Relaxed structures: amorphous SiO2/HfO2 with an oxide layer of 75% Ti and 25% U

Each slab has the added oxide between SiO2 below and HfO2 above. Learned potentials melted, quenched and relaxed it. DFT then relaxed only its middle, for up to 12 steps.

A slab (Hf24O114Si24Ti6U2), relaxed in r2SCAN:
170
Lattice="10.5 0 0 0 10.5 0 0 0 29" pbc="T T F"
O 10.209 9.089 5.148
O 7.659 10.104 5.138
O 9.969 1.146 5.235
O 5.078 9.391 5.213
O 5.818 1.536 5.253
O 4.571 6.675 5.329
O 2.568 8.235 5.348
O 1.618 2.688 5.498
Si 6.171 0 5.714
O 4.926 4.071 5.699
O 2.42 5.132 5.739
Si 9.177 10.267 5.668
Si 4.148 8.184 5.802
O 7.561 3.459 5.887
Si 1.2 8.951 5.862
O 1.77 10.483 5.874
Si 0.911 1.338 6.004
Si 6.017 2.934 6.092
Si 4.015 5.354 6.117
Si 1.333 4.062 6.333
O 10.188 4.301 6.34
Si 8.727 3.839 6.977
O 0.701 8.116 7.166
O 6.209 0.022 7.344
O 9.097 10.41 7.308
O 4.386 8.223 7.425
O 0.667 1.459 7.604
O 5.759 2.565 7.663
O 4.184 5.686 7.726
O 8.077 5.046 7.838
O 8.884 2.545 7.95
O 1.819 3.884 7.854
Si 9.695 1.157 8.194
Si 5.887 1.155 8.454
Si 4.749 7.035 8.485
O 6.361 6.863 8.695
Si 0.97 7.788 8.701
O 1.458 6.248 8.909
Si 7.347 5.661 9.104
O 4.541 0.776 9.237
Si 1.595 4.663 9.269
O 2.091 8.751 9.339
O 7.133 1.155 9.479
O 10.145 8.178 9.576
O 9.997 0.812 9.75
O 8.575 6.266 9.898
O 6.668 4.513 10.024
O 4.213 7.502 9.951
O 2.811 4.16 10.209
O 0.264 4.351 10.186
Si 3.071 8.485 10.604
Si 9.297 7.412 10.714
Si 4.416 0.693 10.852
Si 7.133 1.022 11.09
O 3.407 9.992 11.16
Si 9.929 0.482 11.337
O 4.268 2.24 11.323
O 5.812 0.219 11.528
Si 7.128 4.08 11.524
O 8.359 0.11 11.565
Si 3.146 3.374 11.588
Si 10.172 4.931 11.598
O 7.138 2.484 11.717
O 10.376 6.574 11.688
O 8.219 8.111 11.651
O 8.644 4.548 11.801
O 2.468 7.783 11.926
O 0.342 9.798 11.935
O 10.07 1.841 12.217
O 2.028 2.382 12.222
O 6.157 4.778 12.585
O 3.41 4.528 12.678
O 0.434 4.283 12.883
Si 0.672 2.67 13.032
Hf 1.078 8.421 13.217
U 7.889 8.8 13.674
O 9.707 8.17 13.929
O 6.002 9.077 13.914
O 8.399 0.347 14.176
O 7.892 3.489 14.358
Hf 3.311 5.385 14.397
O 7.338 6.8 14.361
Hf 6.561 5.005 14.479
O 0.741 2.269 14.604
O 1.706 6.767 14.568
O 1.384 9.608 14.806
O 4.782 6.565 14.985
Ti 8.092 1.874 15.098
O 4.77 3.995 15.108
O 2.116 4.5 15.761
Hf 5.66 8.169 15.816
O 6.532 1.593 15.934
O 7.621 8.775 15.895
Ti 1.742 2.754 16.099
Ti 0.827 6.256 16.195
O 3.287 1.771 16.372
O 9.947 5.134 16.353
Ti 0.539 9.528 16.381
O 4.319 9.514 16.387
Hf 5.06 2.725 16.643
O 6.939 4.669 16.626
O 10.301 7.846 16.601
O 9.06 2.406 16.699
O 9.551 10.444 16.79
O 1.145 2.757 17.746
U 8.51 4.388 17.725
O 1.805 6.407 17.687
O 6.197 7.668 17.714
Hf 8.37 8.33 17.718
Ti 3.635 10.462 17.716
O 1.696 10.033 17.79
Ti 8.624 1.081 18.054
O 4.821 3.77 18.295
O 7.426 10.129 18.275
O 4.977 1.172 18.408
O 7.406 2.607 18.426
O 8.201 6.375 18.427
O 9.729 8.901 19.073
O 4.09 9.432 19.105
O 9.696 4.08 19.203
O 9.876 1.192 19.349
O 4.275 6.407 19.374
Hf 2.388 6.401 19.545
Hf 6.202 6.512 19.47
Hf 0.792 2.848 19.693
Hf 5.875 2.888 19.7
Hf 0.734 9.886 19.719
Hf 5.924 9.989 19.662
O 6.841 4.649 20.096
O 1.825 1.175 20.2
O 1.878 4.546 20.166
O 1.805 8.213 20.201
O 6.881 8.241 20.202
O 6.788 1.156 20.33
O 0.511 2.916 21.845
O 5.761 2.918 21.849
O 0.516 6.419 21.847
O 5.764 6.417 21.848
O 0.514 9.921 21.848
O 5.764 9.92 21.849
O 3.039 2.918 22.047
O 8.29 2.917 22.044
O 3.043 6.416 22.046
O 8.292 6.417 22.042
O 3.042 9.918 22.045
O 8.291 9.918 22.052
Hf 1.929 1.167 22.33
Hf 7.179 1.167 22.334
Hf 1.929 4.668 22.332
Hf 7.178 4.667 22.331
Hf 1.931 8.167 22.331
Hf 7.18 8.167 22.333
Hf 4.514 2.917 23.436
Hf 9.766 2.916 23.432
Hf 4.517 6.416 23.435
Hf 9.765 6.416 23.433
Hf 4.516 9.918 23.434
Hf 9.768 9.916 23.436
O 0.564 1.168 23.805
O 5.812 1.169 23.807
O 0.561 4.667 23.802
O 5.812 4.666 23.805
O 0.563 8.169 23.804
O 5.813 8.166 23.805
O 3.371 1.168 23.858
O 8.622 1.169 23.86
O 3.37 4.668 23.86
O 8.62 4.667 23.855
O 3.372 8.168 23.857
O 8.622 8.165 23.859

A slab (Hf24O114Si24Ti6U2), relaxed in r2SCAN:
170
Lattice="10.5 0 0 0 10.5 0 0 0 30" pbc="T T F"
O 7.376 3.233 5.286
O 6.539 0.26 5.694
Si 7.037 1.801 6.071
O 9.09 5.178 6.186
O 6.461 5.6 6.24
Si 7.638 4.477 6.327
O 8.537 1.467 6.599
O 4.227 7.091 6.7
O 10.352 9.984 6.655
O 5.668 2.308 6.811
O 6.605 8.215 6.758
O 0.634 2.072 6.879
O 10.481 7.232 6.914
Si 6.073 9.755 6.91
O 4.453 9.65 7.047
Si 5.798 6.813 7.069
Si 9.944 0.983 7.185
O 2.06 8.692 7.181
O 3.15 3.108 7.276
O 0.946 4.693 7.288
Si 10.15 5.696 7.311
Si 0.469 8.68 7.431
Si 3.575 8.362 7.517
Si 1.544 3.213 7.617
O 7.687 3.846 7.825
Si 4.573 2.698 7.937
O 6.627 10.364 8.326
O 5.784 6.479 8.676
O 9.738 0.863 8.786
O 9.519 5.755 8.804
O 4.537 1.378 8.892
O 5.279 3.87 8.851
O 0.088 8.867 9.013
O 3.736 7.984 9.106
O 1.504 2.949 9.204
Si 6.876 3.673 9.209
Si 5.978 0.838 9.458
O 6.998 2.118 9.633
O 1.83 0.074 9.683
Si 0.219 10.353 9.679
Si 5.727 6.005 10.204
O 6.822 4.758 10.342
Si 9.816 5.792 10.498
Si 1.314 3.424 10.726
O 0.664 4.908 10.702
U 3.471 9.506 10.664
O 6.019 0.173 10.899
O 4.284 5.705 10.891
O 10.086 7.285 11.143
O 6.588 6.984 11.187
O 10.228 9.953 11.191
O 0.281 2.335 11.367
O 2.759 3.452 11.47
O 1.902 8.418 11.525
O 8.724 5.298 11.562
O 3.436 0.405 11.754
Si 0.326 8.546 11.762
O 8.372 1.343 11.987
O 4.73 8.568 12.057
Si 6.918 0.683 12.232
Ti 3.775 4.688 12.385
Si 9.772 1.939 12.562
Ti 7.178 5.939 12.566
O 5.752 4.77 12.812
O 6.039 1.812 12.953
O 7.019 9.776 12.998
Si 5.822 8.696 13.287
O 10.431 0.811 13.504
O 9.579 3.256 13.461
O 2.446 5.328 13.496
O 0.12 8.676 13.479
O 6.562 7.323 13.705
O 9.025 5.847 14.035
O 2.279 10.052 13.962
O 4.019 3.571 14.129
Ti 5.855 3.079 14.223
Si 0.691 10.145 14.248
O 4.942 9.418 14.458
Si 8.954 4.264 14.557
O 7.367 4.033 14.685
Ti 10.144 7.129 14.773
Si 3.487 9.776 15.023
O 1.609 2.444 15.068
U 2.324 4.152 15.326
O 1.04 6.421 15.641
O 5.803 2.141 15.742
O 3.008 8.464 15.845
O 0.467 10.259 15.846
O 9.792 4.191 15.909
O 3.493 0.532 16.043
O 9.397 8.077 15.964
O 3.33 5.568 16.437
O 3.391 3.193 16.917
Ti 2.347 7.235 16.894
Hf 1.617 1.25 17.066
Hf 4.743 1.679 17.329
O 7.859 9.984 17.336
O 0.972 3.023 17.542
Hf 9.77 9.3 17.569
Hf 9.671 3.836 17.919
O 1.118 8.043 17.954
O 3.599 7.217 18.342
O 0.603 0.185 18.416
O 8.692 2.253 18.387
O 8.391 5.297 18.403
O 3.011 1.029 18.491
Hf 3.835 4.804 18.503
O 5.216 3.237 18.586
O 5.996 0.87 18.744
Si 7.129 10.168 18.753
O 1.81 5.504 18.86
O 9.156 7.976 18.89
O 5.52 5.861 19.16
O 6.317 8.912 19.369
Ti 7.256 5.389 19.748
O 8.488 10.345 19.741
Hf 1.743 7.499 19.894
Hf 4.812 7.713 19.896
O 10.222 3.669 19.978
O 3.15 9.043 20.079
Hf 2.025 0.235 20.211
O 3.294 3.832 20.154
Hf 8.947 2.006 20.329
Hf 5.462 2.33 20.419
O 7.151 3.725 20.454
Hf 1.439 4.496 20.572
O 0.488 8.965 20.608
Hf 9.019 8.568 20.694
O 0.271 1.243 20.918
O 3.745 1.25 20.936
O 0.445 6.298 20.925
O 3.447 6.579 20.898
O 7.459 6.857 20.887
O 7.097 1.348 21.005
O 8.953 5.031 22.55
O 1.956 5.025 22.556
O 5.45 5.026 22.554
O 1.95 10.277 22.552
O 5.459 10.278 22.55
O 8.949 10.279 22.553
O 5.455 2.302 22.746
O 8.953 2.307 22.737
O 1.955 7.551 22.748
O 5.453 7.553 22.744
O 8.952 7.554 22.745
O 1.952 2.301 22.752
Hf 0.2 1.189 23.036
Hf 3.702 1.189 23.035
Hf 7.205 1.186 23.035
Hf 0.203 6.44 23.035
Hf 3.704 6.436 23.04
Hf 7.202 6.438 23.035
Hf 1.953 3.774 24.14
Hf 5.455 3.771 24.137
Hf 8.953 3.773 24.132
Hf 1.953 9.023 24.136
Hf 5.454 9.023 24.135
Hf 8.952 9.023 24.136
O 0.201 5.066 24.507
O 3.702 5.064 24.514
O 7.201 5.063 24.506
O 0.198 10.316 24.508
O 3.703 10.316 24.504
O 7.202 10.315 24.511
O 0.198 2.625 24.563
O 3.704 2.623 24.563
O 7.207 2.622 24.56
O 0.203 7.874 24.561
O 3.705 7.875 24.563
O 7.201 7.872 24.562

A slab (Hf24O114Si24Ti6U2), relaxed in r2SCAN:
170
Lattice="10.5 0 0 0 10.5 0 0 0 29" pbc="T T F"
O 6.931 1.698 5.003
O 6.355 4.455 5.232
O 7.755 9.486 5.227
O 8.863 3.273 5.352
O 6.727 7.056 5.502
Si 7.271 3.165 5.647
O 9.401 7.14 5.59
Si 6.895 0.259 5.804
O 0.881 2.665 5.84
O 5.298 10.439 5.806
O 4.234 6.1 5.917
Si 8.002 7.991 5.888
Si 5.842 5.8 6.048
O 1.516 6.285 6.055
O 3.029 1.208 6.424
O 3.01 3.944 6.447
Si 10.006 3.238 6.489
Si 2.876 5.554 6.64
Si 10.464 6.344 6.596
Si 2.219 2.569 6.758
O 10.113 4.796 6.935
Si 4.367 0.51 7.01
O 7.133 3.147 7.259
O 7.339 0.576 7.363
O 8.03 8.326 7.473
O 6.109 5.636 7.635
O 9.803 2.257 7.807
O 5.075 1.674 7.912
O 10.271 7.116 8.02
O 4.183 9.731 7.972
Si 6.678 1.872 8.13
O 2.779 5.827 8.24
O 1.797 2.549 8.338
Si 8.895 7.682 8.678
O 8.448 4.457 8.758
Si 7.115 5.344 8.929
Si 8.92 2.949 9.07
O 7.805 6.726 9.401
O 7.565 2.07 9.453
Si 4.061 9.938 9.593
Si 3.036 5.211 9.7
O 3.228 0.828 9.802
Si 2.544 2.279 9.759
O 3.43 3.655 9.82
O 9.246 8.761 9.876
O 6.294 4.614 10.12
O 5.524 10.242 10.228
O 3.501 8.605 10.263
O 9.78 3.116 10.402
O 1.806 5.884 10.517
O 4.262 5.983 10.537
O 10.188 0.569 10.665
O 1.609 2.31 11.068
Si 9.219 9.844 11.087
Si 0.047 2.018 11.284
Ti 2.729 7.263 11.306
Si 5.41 5.098 11.391
O 7.76 10.431 11.46
Si 6.207 10.071 11.68
O 1.446 8.41 11.793
O 6.12 8.556 12.208
O 4.683 4.02 12.312
O 6.307 6.052 12.322
O 9.787 9.381 12.556
O 5.392 0.489 12.759
O 10.091 2.166 12.822
O 2.89 6.428 12.958
Si 0.678 8.8 13.12
Si 6.543 7.365 13.214
O 0.16 4.692 13.423
O 2.541 3.026 13.855
Si 9.844 3.39 13.864
Ti 1.39 5.953 13.938
O 8.005 7.463 13.855
O 8.245 3.707 14.02
O 0.237 7.502 14.039
O 1.624 9.618 14.153
Si 5.181 0.729 14.351
U 3.936 3.991 14.403
O 5.503 7.489 14.499
O 5.632 2.256 14.651
O 5.624 4.817 14.774
O 3.666 0.567 14.974
O 9.025 10.208 14.992
O 6.058 10.124 15.148
O 10.235 2.807 15.339
Ti 6.962 3.536 15.275
O 2.244 5.402 15.295
Hf 9.125 8.286 15.305
Ti 2.418 10.014 15.755
Ti 5.685 8.544 15.913
O 1.027 0.698 16.267
U 9.614 1.103 16.352
O 7.815 1.999 16.415
O 3.977 3.485 16.447
O 3.879 8.807 16.413
O 7.493 8.283 16.516
O 0.284 8.534 16.474
O 7.194 4.451 16.788
O 9.099 10.12 18.022
O 2.305 9.94 18.066
O 5.697 7.424 18.227
O 5.779 9.938 18.211
O 9.593 2.147 18.292
Hf 7.727 3.35 18.347
O 2.082 2.176 18.393
O 5.774 2.459 18.437
Hf 3.778 3.321 18.365
O 9.543 4.55 18.401
O 2.026 4.604 18.375
O 2.286 7.424 18.378
O 9.248 7.484 18.443
Hf 0.578 8.591 18.439
Hf 3.974 8.735 18.564
Hf 7.496 8.713 18.59
Ti 0.584 3.568 18.966
O 4.21 4.955 19.526
O 7.353 4.938 19.604
Hf 5.758 0.879 19.747
Hf 2.236 0.767 19.789
Hf 9.268 0.762 19.849
Hf 2.282 6.037 19.809
Hf 9.276 6.021 19.806
Hf 5.764 6.178 19.825
O 0.481 10.108 19.885
O 3.998 10.169 19.995
O 7.532 10.157 20.052
O 3.96 2.148 20.23
O 7.651 2.179 20.187
O 0.535 7.337 20.227
O 0.495 2.163 20.339
O 0.544 4.838 20.319
O 4.016 7.418 20.282
O 7.481 7.424 20.268
O 2.27 1.007 21.932
O 5.772 1.008 21.932
O 9.268 1.002 21.929
O 2.264 6.256 21.93
O 5.771 6.258 21.927
O 9.273 6.251 21.928
O 2.271 3.532 22.121
O 5.77 3.534 22.118
O 9.27 3.527 22.124
O 2.27 8.782 22.121
O 5.77 8.784 22.119
O 9.271 8.779 22.121
Hf 0.52 2.414 22.413
Hf 4.02 2.417 22.413
Hf 7.519 2.414 22.414
Hf 0.519 7.662 22.414
Hf 4.018 7.668 22.41
Hf 7.519 7.666 22.409
Hf 2.269 5 23.512
Hf 5.77 5.001 23.509
Hf 9.27 4.999 23.512
Hf 2.27 10.249 23.514
Hf 9.27 10.248 23.512
Hf 5.771 10.25 23.512
O 0.518 1.039 23.884
O 4.02 1.042 23.884
O 7.52 1.041 23.888
O 0.521 3.849 23.939
O 4.021 3.851 23.938
O 7.517 3.852 23.939
O 0.517 6.29 23.889
O 4.018 6.292 23.88
O 7.519 6.293 23.88
O 0.52 9.098 23.94
O 4.021 9.1 23.94
O 7.519 9.1 23.936

A slab (Hf24O114Si24Ti6U2), relaxed in r2SCAN:
170
Lattice="10.5 0 0 0 10.5 0 0 0 30" pbc="T T F"
O 0.493 5.216 5.435
O 2.573 7.153 5.623
O 10.473 7.84 5.878
O 10.097 2.412 6.039
Si 1.056 6.641 6.061
O 5.292 7.533 6.143
O 3.752 9.564 6.175
O 7.954 8.522 6.288
Si 0.107 3.94 6.427
O 7.368 5.939 6.503
Si 3.743 7.962 6.475
O 5.491 1.182 6.642
Si 6.806 7.455 6.759
Si 9.496 8.738 6.831
O 10.063 10.273 6.765
O 2.925 1.389 6.914
Si 4.159 0.345 7.067
Si 9.605 1.288 7.147
O 1.523 3.655 7.131
O 8.011 1.134 7.175
O 6.892 3.44 7.296
O 9.396 4.462 7.365
Si 7.82 4.749 7.528
Si 6.64 1.864 7.573
O 1.114 6.364 7.653
Si 2.595 2.684 7.805
O 3.295 7.754 8.04
O 3.906 3.559 8.124
O 6.683 7.696 8.37
O 9.544 8.254 8.392
O 10.08 1.79 8.641
O 5.128 5.672 8.592
O 4.412 10.347 8.604
Si 2.109 6.927 8.785
O 7.615 5.301 9.047
O 6.284 1.548 9.138
O 2.072 2.208 9.241
Si 4.027 4.717 9.245
Si 6.416 6.373 9.255
O 2.705 5.615 9.524
O 1.278 7.931 9.748
Si 5.159 0.582 9.833
Si 10.152 7.895 9.83
Si 0.617 1.902 9.892
O 9.823 6.402 10.37
O 4.322 1.629 10.735
O 4.529 4.197 10.689
O 0.982 0.614 10.795
O 6.387 6.786 10.808
O 10.335 2.93 10.886
O 9.463 8.89 10.888
O 5.436 9.865 10.886
O 8.832 0.744 11.611
Si 4.958 2.902 11.555
O 6.57 2.769 11.681
O 2.807 9.579 11.784
O 8.503 4.665 11.872
Si 9.566 5.909 11.877
Si 4.392 9.586 12.136
Si 1.601 0.083 12.193
U 8.634 2.687 12.169
Si 9.315 9.798 12.205
O 0.432 5.493 12.637
O 4.754 8.128 12.701
O 8.755 6.976 12.767
U 6.658 7.272 12.846
O 0.285 9.91 12.912
O 4.255 2.841 13.013
O 2.216 1.169 13.237
O 4.665 0.215 13.258
O 8.134 9.387 13.259
O 6.149 5.644 13.472
Si 3.751 1.483 13.76
O 8.174 1.999 13.917
O 10.315 3.287 13.884
Si 0.417 4.812 14.117
O 1.903 4.712 14.739
O 6.43 8.041 14.822
O 9.928 5.598 15.11
Ti 7.983 9.469 15.212
O 3.955 1.545 15.338
Ti 9.589 2.248 15.353
O 9.336 0.369 15.627
O 3.644 6.42 15.772
Si 2.505 5.326 16.119
Ti 4.993 7.649 16.089
O 8.897 8.227 16.105
O 6.704 10.283 16.093
O 8.667 3.205 16.411
O 0.589 1.995 16.631
Hf 5.196 0.885 16.787
Hf 9.671 6.577 16.818
O 4.196 9.246 16.831
O 1.287 6.096 16.931
O 1.016 9.42 17.004
O 6.218 2.516 17.101
O 2.872 4.141 17.192
O 5.947 6.754 17.161
Ti 10.389 0.284 17.262
O 8.238 5.455 17.674
Ti 7.451 3.598 17.852
O 3.524 1.05 18.077
Hf 2.635 9.623 18.13
Hf 1.985 2.625 18.236
O 9.058 0.203 18.514
O 10.448 7.245 18.651
O 5.934 0.429 18.798
O 2.767 7.725 18.793
O 1.049 0.794 18.858
O 0.739 4.156 18.934
O 5.997 4.493 18.854
O 8.027 8.064 18.902
Hf 1.585 6.069 19.046
Hf 6.82 6.383 19.044
O 5.612 8.081 19.202
O 8.42 3.116 19.312
Ti 6.963 9.533 19.529
O 3.267 2.794 19.86
O 3.317 9.742 20.114
Hf 4.518 0.917 20.215
O 3.236 5.778 20.219
Hf 9.958 0.572 20.319
Hf 4.645 4.245 20.369
Hf 9.716 4.242 20.358
O 8.421 5.946 20.37
Hf 4.116 7.77 20.405
Hf 9.472 7.781 20.365
O 8.352 9.668 20.747
O 0.462 6.06 20.815
O 5.649 6.117 20.843
O 0.399 9.389 20.798
O 0.12 2.463 20.889
O 5.637 2.516 20.889
O 5.711 9.725 20.944
O 4.465 0.782 22.497
O 9.716 0.779 22.493
O 4.465 4.286 22.5
O 9.717 4.281 22.489
O 4.464 7.782 22.5
O 9.714 7.78 22.49
O 1.745 0.779 22.697
O 6.995 0.778 22.684
O 1.746 4.278 22.694
O 6.995 4.279 22.685
O 1.745 7.781 22.695
O 6.992 7.777 22.692
Hf 0.632 2.528 22.979
Hf 5.88 2.528 22.975
Hf 0.633 6.029 22.975
Hf 5.878 6.026 22.983
Hf 0.631 9.528 22.978
Hf 5.88 9.529 22.977
Hf 3.219 0.779 24.085
Hf 8.466 0.776 24.076
Hf 3.218 4.279 24.086
Hf 8.468 4.276 24.075
Hf 3.218 7.779 24.087
Hf 8.469 7.775 24.076
O 9.763 2.531 24.45
O 9.764 6.026 24.447
O 9.764 9.525 24.45
O 2.072 2.529 24.511
O 4.515 2.532 24.452
O 7.322 2.526 24.498
O 2.072 6.029 24.506
O 4.515 6.029 24.462
O 7.323 6.024 24.504
O 2.074 9.529 24.51
O 4.517 9.531 24.456
O 7.323 9.53 24.499

A slab (Hf24O114Si24Ti6U2), relaxed in r2SCAN:
170
Lattice="10.5 0 0 0 10.5 0 0 0 29" pbc="T T F"
O 1.396 0.926 5.11
O 4.021 1.155 5.151
O 2.792 8.955 5.156
O 6.609 2.054 5.305
O 0.823 3.657 5.415
Si 2.76 0.124 5.57
O 9.337 1.757 5.557
O 4.261 6.503 5.607
O 4.731 3.863 5.68
Si 0.438 2.083 5.8
Si 5.057 2.26 5.838
O 1.676 6.366 6.004
Si 2.963 7.455 5.987
O 9.622 5.495 6.216
Si 7.914 2.068 6.31
Si 0.707 5.04 6.354
Si 5.08 5.308 6.405
O 6.716 5.609 6.418
O 8.079 3.522 7.014
Si 8.201 5.135 6.987
O 2.84 0.066 7.189
O 0.707 1.94 7.382
O 7.493 1.018 7.501
O 5.08 1.998 7.45
O 3.342 8.028 7.464
O 5.368 9.921 7.764
O 1.086 4.467 7.866
O 4.499 5.243 7.934
Si 3.788 9.513 7.957
Si 6.01 0.874 8.18
O 8.447 5.785 8.444
Si 0.792 3.009 8.585
O 2.103 2.583 9.424
O 10.031 3.38 9.497
Si 4.483 5.715 9.484
O 9.732 7.877 9.54
O 3.28 9.595 9.495
O 6.444 0.567 9.736
Si 8.607 6.704 9.721
O 5.767 4.918 10.012
O 4.759 7.235 9.96
O 7.265 7.487 10.086
O 8.992 1.229 10.2
O 7.431 3.204 10.332
O 4.621 2.596 10.392
O 3.188 5.254 10.36
Si 8.98 2.797 10.554
O 0.778 9.729 10.584
Si 3.033 2.331 10.713
Si 7.708 0.41 10.766
Si 5.918 3.547 10.801
Si 9.965 8.832 10.841
Si 2.391 9.853 10.816
O 9.101 5.773 10.962
Si 5.976 7.516 11.048
O 8.543 9.568 11.204
O 2.761 0.862 11.269
Si 2.526 4.934 11.804
O 1.086 5.611 11.808
O 5.738 8.936 11.785
O 2.479 3.297 11.918
O 7.229 1.173 12.111
O 9.501 3.114 12.071
Si 10.135 6.227 12.132
O 10.179 7.846 12.135
O 2.812 8.953 12.084
O 6.094 6.397 12.213
O 5.81 3.725 12.403
O 4.93 0.869 13.244
O 3.292 5.221 13.207
Hf 4.385 9.22 13.22
O 9.632 5.571 13.528
Ti 9.452 3.784 13.741
U 6.331 2.039 13.786
Hf 5.21 5.662 13.809
O 4.501 7.473 14.129
O 7.765 3.434 14.315
O 7.875 0.639 14.581
O 7.105 8.306 14.649
Ti 8.54 9.36 14.621
Ti 3.018 3.491 14.726
O 4.83 3.758 14.738
O 0.314 3.144 14.832
O 10.263 8.718 14.873
O 3.047 1.74 15.222
O 4.372 9.761 15.184
O 0.451 0.629 15.252
O 5.871 1.489 15.811
O 5.859 6.12 15.808
Si 0.627 9.65 15.908
Si 0.143 2.013 16.028
O 2.448 4.245 16.141
O 2.043 8.978 16.104
Ti 4.158 0.695 16.242
U 5.771 7.964 16.39
O 8.615 9.657 16.364
Ti 7.624 0.87 16.637
O 9.105 2.118 16.562
O 5.962 9.704 16.997
O 0.991 2.157 17.408
O 0.338 10.054 17.617
O 3.987 7.648 17.691
O 7.563 7.553 17.74
O 4.064 2.357 17.82
O 3.514 10.421 17.818
O 7.006 2.183 17.881
O 0.416 7.613 18.004
O 0.277 4.635 18.067
O 7.552 4.686 18.087
O 4.042 4.897 18.117
Hf 2.278 8.727 18.125
Hf 2.312 3.666 18.179
Hf 9.173 8.777 18.345
O 7.889 10.47 18.281
Hf 5.65 3.662 18.37
Ti 9.171 3.766 18.479
Hf 0.509 0.906 19.399
O 9.312 2.189 19.427
Hf 3.92 1.014 19.516
Hf 0.482 6.219 19.498
Hf 7.392 6.322 19.481
Hf 4.074 6.379 19.511
O 2.163 2.158 19.641
Hf 7.181 1.132 19.675
O 2.278 7.348 19.665
O 5.753 7.391 19.671
O 9.155 7.329 19.789
O 5.533 2.362 19.902
O 2.146 4.848 19.893
O 2.135 10.079 19.87
O 9.213 4.821 19.995
O 5.777 4.906 19.983
O 9.545 10.014 19.988
O 5.657 10.339 19.97
O 0.472 0.782 21.631
O 3.982 0.782 21.633
O 7.471 0.782 21.634
O 0.476 6.033 21.631
O 3.98 6.031 21.632
O 7.474 6.032 21.632
O 0.476 3.502 21.82
O 3.978 3.501 21.822
O 7.48 3.502 21.824
O 0.472 8.753 21.834
O 3.975 8.752 21.831
O 7.47 8.751 21.833
Hf 2.228 4.616 22.109
Hf 5.728 4.619 22.109
Hf 9.227 4.617 22.11
Hf 2.223 9.864 22.115
Hf 5.723 9.869 22.12
Hf 9.22 9.865 22.117
Hf 0.474 2.029 23.214
Hf 3.976 2.03 23.216
Hf 7.476 2.031 23.218
Hf 0.472 7.276 23.22
Hf 3.974 7.277 23.22
Hf 7.47 7.276 23.221
O 2.224 0.73 23.587
O 5.724 0.734 23.596
O 9.221 0.731 23.59
O 2.225 3.172 23.634
O 5.726 3.176 23.635
O 9.228 3.174 23.64
O 2.223 5.977 23.587
O 5.725 5.979 23.591
O 9.224 5.979 23.589
O 2.224 8.42 23.643
O 5.721 8.423 23.649
O 9.22 8.42 23.645
